Relaxed structures from a DFT study of CF adsorbed on Ru(0001), with a quarter layer of O in hcp hollows (2×2)

They can include metastable forms and reference structures, such as a clean host or a free molecule. Learned potentials proposed many of the starting structures, and made any amorphous part.

A slab (CFO4Ru64), relaxed in r2SCAN+rVV10 with the first 32 atoms held:
70
Lattice="10.788 0 0 -5.394 9.3427 0 0 0 24" pbc="T T F"
Ru 0 1.557 5
Ru 2.697 1.557 5
Ru 5.394 1.557 5
Ru 8.091 1.557 5
Ru -1.349 3.893 5
Ru 1.349 3.893 5
Ru 4.045 3.893 5
Ru 6.743 3.893 5
Ru -2.697 6.229 5
Ru 0 6.229 5
Ru 2.697 6.229 5
Ru 5.394 6.229 5
Ru -4.045 8.564 5
Ru -1.349 8.564 5
Ru 1.349 8.564 5
Ru 4.045 8.564 5
Ru 1.349 0.779 7.126
Ru 4.045 0.779 7.126
Ru 6.743 0.779 7.126
Ru 9.44 0.779 7.126
Ru 0 3.114 7.126
Ru 2.697 3.114 7.126
Ru 5.394 3.114 7.126
Ru 8.091 3.114 7.126
Ru -1.349 5.45 7.126
Ru 1.349 5.45 7.126
Ru 4.045 5.45 7.126
Ru 6.743 5.45 7.126
Ru -2.697 7.786 7.126
Ru 0 7.786 7.126
Ru 2.697 7.786 7.126
Ru 5.394 7.786 7.126
Ru 0.005 1.555 9.219
Ru 5.392 1.555 9.219
Ru -2.696 6.231 9.219
Ru 2.697 6.229 9.216
Ru 2.703 1.525 9.261
Ru 8.107 1.536 9.266
Ru -1.322 3.89 9.265
Ru 1.323 3.908 9.264
Ru 4.069 3.908 9.265
Ru 6.718 3.907 9.265
Ru -0.004 6.205 9.262
Ru 5.392 6.201 9.265
Ru -4.015 8.576 9.261
Ru -1.373 8.579 9.271
Ru 1.368 8.58 9.262
Ru 4.02 8.579 9.264
Ru 2.705 3.099 11.265
Ru 8.094 3.113 11.264
Ru 5.411 7.787 11.265
Ru 1.41 0.743 11.35
Ru 6.837 0.747 11.364
Ru 9.371 0.724 11.359
Ru 4.009 0.788 11.436
Ru 0.014 3.201 11.359
Ru 5.399 3.204 11.356
Ru -1.273 5.384 11.364
Ru 1.269 5.415 11.364
Ru 4.128 5.403 11.358
Ru 6.667 5.401 11.356
Ru -2.723 7.813 11.436
Ru 0.028 7.77 11.351
Ru 2.687 7.872 11.364
O 0.004 1.555 12.489
O 5.49 1.644 12.543
O -2.724 6.102 12.543
O 2.706 6.223 12.49
C -1.298 8.535 12.642
F -1.243 8.503 13.959

A slab (CFO4Ru64), relaxed in r2SCAN+rVV10 with the first 32 atoms held:
70
Lattice="10.788 0 0 -5.394 9.3427 0 0 0 24" pbc="T T F"
Ru 0 1.557 5
Ru 2.697 1.557 5
Ru 5.394 1.557 5
Ru 8.091 1.557 5
Ru -1.349 3.893 5
Ru 1.349 3.893 5
Ru 4.045 3.893 5
Ru 6.743 3.893 5
Ru -2.697 6.229 5
Ru 0 6.229 5
Ru 2.697 6.229 5
Ru 5.394 6.229 5
Ru -4.045 8.564 5
Ru -1.349 8.564 5
Ru 1.349 8.564 5
Ru 4.045 8.564 5
Ru 1.349 0.779 7.126
Ru 4.045 0.779 7.126
Ru 6.743 0.779 7.126
Ru 9.44 0.779 7.126
Ru 0 3.114 7.126
Ru 2.697 3.114 7.126
Ru 5.394 3.114 7.126
Ru 8.091 3.114 7.126
Ru -1.349 5.45 7.126
Ru 1.349 5.45 7.126
Ru 4.045 5.45 7.126
Ru 6.743 5.45 7.126
Ru -2.697 7.786 7.126
Ru 0 7.786 7.126
Ru 2.697 7.786 7.126
Ru 5.394 7.786 7.126
Ru 0.002 1.557 9.22
Ru 5.404 1.554 9.211
Ru 1.337 3.891 9.244
Ru -2.689 6.215 9.213
Ru -0.011 6.214 9.236
Ru 2.71 6.229 9.238
Ru 1.361 8.567 9.248
Ru 2.699 1.549 9.282
Ru 8.095 1.531 9.276
Ru -1.316 3.903 9.275
Ru 4.055 3.892 9.252
Ru 6.721 3.9 9.276
Ru 5.405 6.205 9.263
Ru -4.028 8.567 9.281
Ru -1.362 8.569 9.284
Ru 4.033 8.576 9.258
Ru 2.705 3.136 11.308
Ru 8.092 3.112 11.277
Ru -0.023 3.192 11.349
Ru -1.288 5.396 11.347
Ru 4.104 5.449 11.296
Ru 0.039 7.774 11.271
Ru 2.704 7.831 11.298
Ru 5.35 7.756 11.279
Ru 1.426 0.714 11.364
Ru 3.97 0.716 11.358
Ru 6.828 0.721 11.357
Ru 9.36 0.732 11.356
Ru 5.402 3.208 11.351
Ru 6.665 5.405 11.357
Ru 1.331 5.468 11.407
Ru -2.699 7.867 11.361
O 0.008 1.546 12.469
O 5.402 1.555 12.458
O -2.699 6.225 12.485
F 2.759 2.975 13.229
C 1.425 5.531 13.293
O 1.465 5.569 14.437

A slab (CFO4Ru64), relaxed in r2SCAN+rVV10 with the first 32 atoms held:
70
Lattice="10.788 0 0 -5.394 9.3427 0 0 0 24" pbc="T T F"
Ru 0 1.557 5
Ru 2.697 1.557 5
Ru 5.394 1.557 5
Ru 8.091 1.557 5
Ru -1.349 3.893 5
Ru 1.349 3.893 5
Ru 4.045 3.893 5
Ru 6.743 3.893 5
Ru -2.697 6.229 5
Ru 0 6.229 5
Ru 2.697 6.229 5
Ru 5.394 6.229 5
Ru -4.045 8.564 5
Ru -1.349 8.564 5
Ru 1.349 8.564 5
Ru 4.045 8.564 5
Ru 1.349 0.779 7.126
Ru 4.045 0.779 7.126
Ru 6.743 0.779 7.126
Ru 9.44 0.779 7.126
Ru 0 3.114 7.126
Ru 2.697 3.114 7.126
Ru 5.394 3.114 7.126
Ru 8.091 3.114 7.126
Ru -1.349 5.45 7.126
Ru 1.349 5.45 7.126
Ru 4.045 5.45 7.126
Ru 6.743 5.45 7.126
Ru -2.697 7.786 7.126
Ru 0 7.786 7.126
Ru 2.697 7.786 7.126
Ru 5.394 7.786 7.126
Ru 0.005 1.544 9.239
Ru 2.716 1.533 9.246
Ru 5.401 1.551 9.215
Ru 1.338 3.912 9.237
Ru -2.687 6.235 9.212
Ru 2.709 6.229 9.21
Ru 4.025 8.573 9.232
Ru 8.096 1.539 9.264
Ru -1.337 3.9 9.271
Ru 4.063 3.903 9.297
Ru 6.732 3.9 9.283
Ru 0.002 6.197 9.277
Ru 5.396 6.205 9.272
Ru -4.018 8.563 9.259
Ru -1.372 8.571 9.277
Ru 1.374 8.568 9.28
Ru 1.407 0.791 11.301
Ru 9.385 0.771 11.291
Ru 0.014 3.13 11.303
Ru 2.65 3.083 11.263
Ru 8.128 3.083 11.279
Ru 1.278 5.429 11.347
Ru -0.001 7.783 11.274
Ru 4.003 0.728 11.35
Ru 6.83 0.73 11.357
Ru 5.403 3.202 11.371
Ru -1.251 5.395 11.361
Ru 4.131 5.401 11.379
Ru 6.68 5.404 11.366
Ru 5.396 7.824 11.384
Ru -2.682 7.878 11.362
Ru 2.694 7.869 11.353
O 5.414 1.551 12.491
O -2.664 6.22 12.477
O 2.695 6.222 12.488
F 1.387 2.337 12.94
C 5.445 7.916 13.267
O 5.482 7.957 14.413

A slab (CFO4Ru64), relaxed in rev-vdW-DF2 with the first 32 atoms held:
70
Lattice="10.8452 0 0 -5.4226 9.3922 0 0 0 24.1272" pbc="T T F"
Ru 0 1.565 5.027
Ru 2.711 1.565 5.027
Ru 5.423 1.565 5.027
Ru 8.134 1.565 5.027
Ru -1.356 3.914 5.027
Ru 1.356 3.914 5.027
Ru 4.066 3.914 5.027
Ru 6.779 3.914 5.027
Ru -2.711 6.262 5.027
Ru 0 6.262 5.027
Ru 2.711 6.262 5.027
Ru 5.423 6.262 5.027
Ru -4.066 8.609 5.027
Ru -1.356 8.609 5.027
Ru 1.356 8.609 5.027
Ru 4.066 8.609 5.027
Ru 1.356 0.783 7.164
Ru 4.066 0.783 7.164
Ru 6.779 0.783 7.164
Ru 9.49 0.783 7.164
Ru 0 3.131 7.164
Ru 2.711 3.131 7.164
Ru 5.423 3.131 7.164
Ru 8.134 3.131 7.164
Ru -1.356 5.479 7.164
Ru 1.356 5.479 7.164
Ru 4.066 5.479 7.164
Ru 6.779 5.479 7.164
Ru -2.711 7.827 7.164
Ru 0 7.827 7.164
Ru 2.711 7.827 7.164
Ru 5.423 7.827 7.164
Ru 2.717 1.536 9.308
Ru 8.149 1.546 9.313
Ru 0.006 1.562 9.27
Ru 5.422 1.564 9.27
Ru -1.331 3.911 9.313
Ru 1.333 3.928 9.312
Ru 4.088 3.928 9.312
Ru 6.756 3.926 9.313
Ru -0.003 6.239 9.308
Ru 5.421 6.236 9.312
Ru -2.71 6.264 9.27
Ru 2.711 6.262 9.266
Ru -4.038 8.62 9.308
Ru -1.378 8.623 9.316
Ru 1.374 8.624 9.308
Ru 4.044 8.622 9.312
Ru 2.72 3.115 11.327
Ru 8.137 3.129 11.326
Ru 5.441 7.827 11.327
Ru 1.416 0.748 11.41
Ru 9.424 0.73 11.419
Ru 6.872 0.751 11.423
Ru 0.013 3.215 11.419
Ru 5.427 3.218 11.416
Ru -1.281 5.414 11.423
Ru 1.279 5.446 11.423
Ru 4.149 5.432 11.418
Ru 6.705 5.432 11.416
Ru 0.025 7.812 11.409
Ru 2.702 7.91 11.423
Ru 4.03 0.791 11.496
Ru -2.737 7.855 11.496
O 0.004 1.563 12.557
O 5.519 1.651 12.608
O -2.737 6.135 12.608
O 2.721 6.256 12.556
C -1.301 8.578 12.709
F -1.257 8.553 14.037

A slab (CFO4Ru64), relaxed in vdW-DF2 with the first 32 atoms held:
70
Lattice="11.1785 0 0 -5.5893 9.6809 0 0 0 24.8688" pbc="T T F"
Ru 0 1.613 5.181
Ru 2.795 1.613 5.181
Ru 5.589 1.613 5.181
Ru 8.384 1.613 5.181
Ru -1.398 4.034 5.181
Ru 1.398 4.034 5.181
Ru 4.191 4.034 5.181
Ru 6.987 4.034 5.181
Ru -2.795 6.455 5.181
Ru 0 6.455 5.181
Ru 2.795 6.455 5.181
Ru 5.589 6.455 5.181
Ru -4.191 8.874 5.181
Ru -1.398 8.874 5.181
Ru 1.398 8.874 5.181
Ru 4.191 8.874 5.181
Ru 1.398 0.807 7.384
Ru 4.191 0.807 7.384
Ru 6.987 0.807 7.384
Ru 9.782 0.807 7.384
Ru 0 3.227 7.384
Ru 2.795 3.227 7.384
Ru 5.589 3.227 7.384
Ru 8.384 3.227 7.384
Ru -1.398 5.647 7.384
Ru 1.398 5.647 7.384
Ru 4.191 5.647 7.384
Ru 6.987 5.647 7.384
Ru -2.795 8.068 7.384
Ru 0 8.068 7.384
Ru 2.795 8.068 7.384
Ru 5.589 8.068 7.384
Ru 0.007 1.61 9.546
Ru 2.792 6.455 9.543
Ru 2.801 1.577 9.592
Ru 5.586 1.612 9.55
Ru 8.4 1.588 9.6
Ru -1.367 4.033 9.6
Ru 6.959 4.05 9.6
Ru 1.37 4.051 9.601
Ru 4.218 4.051 9.602
Ru -0.003 6.426 9.599
Ru 5.587 6.423 9.601
Ru -2.795 6.458 9.55
Ru -4.157 8.887 9.591
Ru -1.424 8.89 9.602
Ru 1.42 8.891 9.599
Ru 4.163 8.889 9.601
Ru 2.805 3.205 11.665
Ru 8.388 3.225 11.662
Ru 5.613 8.069 11.665
Ru 9.703 0.743 11.772
Ru 1.475 0.762 11.763
Ru 7.1 0.772 11.778
Ru 0.016 3.327 11.772
Ru 5.594 3.334 11.77
Ru -1.31 5.566 11.778
Ru 1.305 5.607 11.779
Ru 4.286 5.593 11.774
Ru 6.897 5.59 11.77
Ru 0.033 8.048 11.768
Ru 2.784 8.168 11.779
Ru 4.141 0.814 11.863
Ru -2.826 8.108 11.863
O 0.007 1.61 12.894
O 2.803 6.449 12.9
O 5.699 1.709 12.953
O -2.823 6.312 12.953
C -1.336 8.839 13.06
F -1.277 8.805 14.413

A slab (CFO4Ru64), relaxed in RPBE with the first 32 atoms held:
70
Lattice="10.939 0 0 -5.4695 9.4735 0 0 0 24.336" pbc="T T F"
Ru 0 1.579 5.07
Ru 2.735 1.579 5.07
Ru 5.47 1.579 5.07
Ru 8.204 1.579 5.07
Ru -1.368 3.947 5.07
Ru 1.368 3.947 5.07
Ru 4.102 3.947 5.07
Ru 6.837 3.947 5.07
Ru -2.735 6.316 5.07
Ru 0 6.316 5.07
Ru 2.735 6.316 5.07
Ru 5.469 6.316 5.07
Ru -4.102 8.684 5.07
Ru -1.368 8.684 5.07
Ru 1.368 8.684 5.07
Ru 4.102 8.684 5.07
Ru 1.368 0.79 7.226
Ru 4.102 0.79 7.226
Ru 6.837 0.79 7.226
Ru 9.572 0.79 7.226
Ru 0 3.158 7.226
Ru 2.735 3.158 7.226
Ru 5.469 3.158 7.226
Ru 8.204 3.158 7.226
Ru -1.368 5.526 7.226
Ru 1.368 5.526 7.226
Ru 4.102 5.526 7.226
Ru 6.837 5.526 7.226
Ru -2.735 7.895 7.226
Ru 0 7.895 7.226
Ru 2.735 7.895 7.226
Ru 5.47 7.895 7.226
Ru 0.005 1.576 9.345
Ru 5.468 1.578 9.346
Ru -2.734 6.318 9.346
Ru 2.734 6.316 9.342
Ru 2.74 1.546 9.391
Ru 8.219 1.557 9.395
Ru -1.341 3.945 9.395
Ru 1.342 3.963 9.395
Ru 4.125 3.963 9.394
Ru 6.812 3.962 9.394
Ru -0.004 6.292 9.391
Ru 5.467 6.288 9.394
Ru -4.071 8.696 9.391
Ru -1.393 8.699 9.399
Ru 1.386 8.699 9.392
Ru 4.076 8.698 9.395
Ru 2.743 3.142 11.419
Ru 8.207 3.156 11.416
Ru 5.488 7.895 11.419
Ru 9.504 0.736 11.516
Ru 1.425 0.757 11.507
Ru 6.933 0.76 11.52
Ru 0.013 3.244 11.516
Ru 5.474 3.249 11.512
Ru -1.294 5.458 11.52
Ru 1.287 5.493 11.52
Ru 4.184 5.479 11.515
Ru 6.76 5.478 11.512
Ru 0.018 7.884 11.509
Ru 2.724 7.981 11.52
Ru 4.066 0.794 11.6
Ru -2.757 7.925 11.6
O 0.002 1.578 12.666
O 5.57 1.674 12.716
O -2.767 6.181 12.716
O 2.743 6.311 12.664
C -1.319 8.656 12.814
F -1.268 8.627 14.154

A slab (CFO4Ru64), relaxed in rev-vdW-DF2 with the first 32 atoms held:
70
Lattice="10.8452 0 0 -5.4226 9.3922 0 0 0 24.1272" pbc="T T F"
Ru 0 1.565 5.027
Ru 2.711 1.565 5.027
Ru 5.423 1.565 5.027
Ru 8.134 1.565 5.027
Ru -1.356 3.914 5.027
Ru 1.356 3.914 5.027
Ru 4.066 3.914 5.027
Ru 6.779 3.914 5.027
Ru -2.711 6.262 5.027
Ru 0 6.262 5.027
Ru 2.711 6.262 5.027
Ru 5.423 6.262 5.027
Ru -4.066 8.609 5.027
Ru -1.356 8.609 5.027
Ru 1.356 8.609 5.027
Ru 4.066 8.609 5.027
Ru 1.356 0.783 7.164
Ru 4.066 0.783 7.164
Ru 6.779 0.783 7.164
Ru 9.49 0.783 7.164
Ru 0 3.131 7.164
Ru 2.711 3.131 7.164
Ru 5.423 3.131 7.164
Ru 8.134 3.131 7.164
Ru -1.356 5.479 7.164
Ru 1.356 5.479 7.164
Ru 4.066 5.479 7.164
Ru 6.779 5.479 7.164
Ru -2.711 7.827 7.164
Ru 0 7.827 7.164
Ru 2.711 7.827 7.164
Ru 5.423 7.827 7.164
Ru 2.729 1.543 9.294
Ru 8.138 1.549 9.31
Ru 0.003 1.553 9.288
Ru 5.428 1.56 9.265
Ru -1.344 3.921 9.319
Ru 1.346 3.932 9.285
Ru 4.083 3.924 9.344
Ru 6.767 3.921 9.329
Ru 0.001 6.232 9.322
Ru 5.424 6.239 9.319
Ru -2.702 6.267 9.263
Ru 2.723 6.261 9.26
Ru -4.042 8.61 9.307
Ru -1.379 8.617 9.323
Ru 1.379 8.613 9.326
Ru 4.046 8.618 9.281
Ru 2.665 3.101 11.326
Ru 8.171 3.099 11.34
Ru -0.002 7.825 11.335
Ru 4.024 0.733 11.409
Ru 6.862 0.736 11.417
Ru 1.409 0.793 11.359
Ru 9.435 0.779 11.351
Ru 0.009 3.144 11.361
Ru 5.43 3.216 11.43
Ru -1.262 5.427 11.421
Ru 4.149 5.432 11.437
Ru 6.717 5.434 11.425
Ru 1.286 5.461 11.407
Ru -2.697 7.915 11.421
Ru 2.705 7.908 11.413
Ru 5.422 7.866 11.439
O -2.683 6.253 12.547
O 5.44 1.561 12.559
O 2.71 6.255 12.556
F 1.401 2.355 13.017
C 5.446 7.987 13.334
O 5.458 8.046 14.488

A slab (CFO4Ru64), relaxed in vdW-DF2 with the first 32 atoms held:
70
Lattice="11.1785 0 0 -5.5893 9.6809 0 0 0 24.8688" pbc="T T F"
Ru 0 1.613 5.181
Ru 2.795 1.613 5.181
Ru 5.589 1.613 5.181
Ru 8.384 1.613 5.181
Ru -1.398 4.034 5.181
Ru 1.398 4.034 5.181
Ru 4.191 4.034 5.181
Ru 6.987 4.034 5.181
Ru -2.795 6.455 5.181
Ru 0 6.455 5.181
Ru 2.795 6.455 5.181
Ru 5.589 6.455 5.181
Ru -4.191 8.874 5.181
Ru -1.398 8.874 5.181
Ru 1.398 8.874 5.181
Ru 4.191 8.874 5.181
Ru 1.398 0.807 7.384
Ru 4.191 0.807 7.384
Ru 6.987 0.807 7.384
Ru 9.782 0.807 7.384
Ru 0 3.227 7.384
Ru 2.795 3.227 7.384
Ru 5.589 3.227 7.384
Ru 8.384 3.227 7.384
Ru -1.398 5.647 7.384
Ru 1.398 5.647 7.384
Ru 4.191 5.647 7.384
Ru 6.987 5.647 7.384
Ru -2.795 8.068 7.384
Ru 0 8.068 7.384
Ru 2.795 8.068 7.384
Ru 5.589 8.068 7.384
Ru 5.596 1.609 9.54
Ru -2.786 6.46 9.537
Ru 2.807 6.455 9.536
Ru 0.003 1.6 9.574
Ru 2.815 1.588 9.579
Ru 8.387 1.594 9.595
Ru -1.384 4.042 9.606
Ru 4.21 4.045 9.639
Ru 6.972 4.043 9.619
Ru 1.385 4.056 9.569
Ru 0.001 6.418 9.613
Ru 5.59 6.433 9.615
Ru -4.167 8.874 9.597
Ru -1.425 8.883 9.612
Ru 1.426 8.88 9.616
Ru 4.172 8.88 9.567
Ru 1.466 0.807 11.705
Ru 9.719 0.8 11.695
Ru 2.746 3.197 11.667
Ru 8.426 3.191 11.682
Ru 0.005 3.255 11.711
Ru -0.003 8.065 11.675
Ru 4.138 0.749 11.762
Ru 7.09 0.751 11.771
Ru 5.599 3.328 11.786
Ru -1.285 5.58 11.776
Ru 1.312 5.62 11.762
Ru 4.291 5.59 11.793
Ru 6.916 5.594 11.776
Ru 5.588 8.117 11.827
Ru -2.781 8.178 11.774
Ru 2.789 8.17 11.767
O 5.61 1.605 12.896
O -2.757 6.448 12.88
O 2.794 6.449 12.891
F 1.427 2.425 13.398
C 5.608 8.19 13.762
O 5.625 8.22 14.917

A slab (CFO4Ru64), relaxed in RPBE with the first 32 atoms held:
70
Lattice="10.939 0 0 -5.4695 9.4735 0 0 0 24.336" pbc="T T F"
Ru 0 1.579 5.07
Ru 2.735 1.579 5.07
Ru 5.47 1.579 5.07
Ru 8.204 1.579 5.07
Ru -1.368 3.947 5.07
Ru 1.368 3.947 5.07
Ru 4.102 3.947 5.07
Ru 6.837 3.947 5.07
Ru -2.735 6.316 5.07
Ru 0 6.316 5.07
Ru 2.735 6.316 5.07
Ru 5.469 6.316 5.07
Ru -4.102 8.684 5.07
Ru -1.368 8.684 5.07
Ru 1.368 8.684 5.07
Ru 4.102 8.684 5.07
Ru 1.368 0.79 7.226
Ru 4.102 0.79 7.226
Ru 6.837 0.79 7.226
Ru 9.572 0.79 7.226
Ru 0 3.158 7.226
Ru 2.735 3.158 7.226
Ru 5.469 3.158 7.226
Ru 8.204 3.158 7.226
Ru -1.368 5.526 7.226
Ru 1.368 5.526 7.226
Ru 4.102 5.526 7.226
Ru 6.837 5.526 7.226
Ru -2.735 7.895 7.226
Ru 0 7.895 7.226
Ru 2.735 7.895 7.226
Ru 5.47 7.895 7.226
Ru 5.476 1.573 9.34
Ru -2.727 6.322 9.338
Ru 2.747 6.317 9.335
Ru 0.003 1.565 9.369
Ru 2.754 1.555 9.376
Ru 8.208 1.56 9.392
Ru -1.355 3.954 9.401
Ru 1.357 3.966 9.367
Ru 4.118 3.957 9.429
Ru 6.825 3.955 9.413
Ru 0.001 6.284 9.403
Ru 5.471 6.293 9.405
Ru -4.076 8.684 9.391
Ru -1.391 8.691 9.405
Ru 1.394 8.688 9.408
Ru 4.081 8.691 9.363
Ru 9.513 0.782 11.446
Ru 2.682 3.124 11.42
Ru 8.242 3.124 11.433
Ru 0 7.893 11.426
Ru 4.061 0.737 11.503
Ru 6.921 0.742 11.512
Ru 1.428 0.796 11.452
Ru 0.009 3.179 11.453
Ru 5.477 3.244 11.528
Ru -1.273 5.474 11.515
Ru 1.294 5.507 11.5
Ru 4.185 5.478 11.536
Ru 6.774 5.481 11.524
Ru -2.719 7.98 11.518
Ru 2.728 7.976 11.51
Ru 5.47 7.939 11.561
O 5.488 1.573 12.666
O -2.701 6.302 12.654
O 2.727 6.305 12.66
F 1.448 2.397 13.156
C 5.497 8.049 13.457
O 5.517 8.1 14.618
